Relaxed crystal structures

Zr5Si2Sb2 (Cmce), relaxed in r2SCAN:
{"group": "Cmce", "cell": {"a": 14.262, "b": 7.301, "c": 7.233}, "sites": [["Zr", "4a", 0, 0, 0], ["Zr", "16g", 0.1243, 0.1661, 0.3309], ["Si", "8f", 0, 0.1237, 0.6231], ["Sb", "8d", 0.2081, 0, 0]]}

Zr2HgIn3 (Cmmm), relaxed in r2SCAN:
{"group": "Cmmm", "cell": {"a": 4.279, "b": 13.657, "c": 4.495}, "sites": [["Zr", "4i", 0, 0.3411, 0], ["Hg", "2c", 0.5, 0, 0.5], ["In", "2a", 0, 0, 0], ["In", "4j", 0, 0.1741, 0.5]]}

Zr3Cd4 (I4/mmm), relaxed in r2SCAN:
{"group": "I4/mmm", "cell": {"a": 3.153, "c": 30.342}, "sites": [["Zr", "2a", 0, 0, 0], ["Zr", "4e", 0, 0, 0.2874], ["Cd", "4e", 0, 0, 0.1384], ["Cd", "4e", 0, 0, 0.4292]]}

Zr3Tc2Tl (P4/mmm), relaxed in r2SCAN:
{"group": "P4/mmm", "cell": {"a": 3.359, "c": 10.328}, "sites": [["Zr", "1a", 0, 0, 0], ["Zr", "2g", 0, 0, 0.3047], ["Tc", "2h", 0.5, 0.5, 0.1613], ["Tl", "1d", 0.5, 0.5, 0.5]]}

Zr3Tc2Tl (P-3m1), relaxed in r2SCAN:
{"group": "P-3m1", "cell": {"a": 4.749, "c": 5.907}, "sites": [["Tl", "1a", 0, 0, 0], ["Zr", "1b", 0, 0, 0.5], ["Zr", "2d", "1/3", "2/3", 0.8045], ["Tc", "2d", "1/3", "2/3", 0.3324]]}
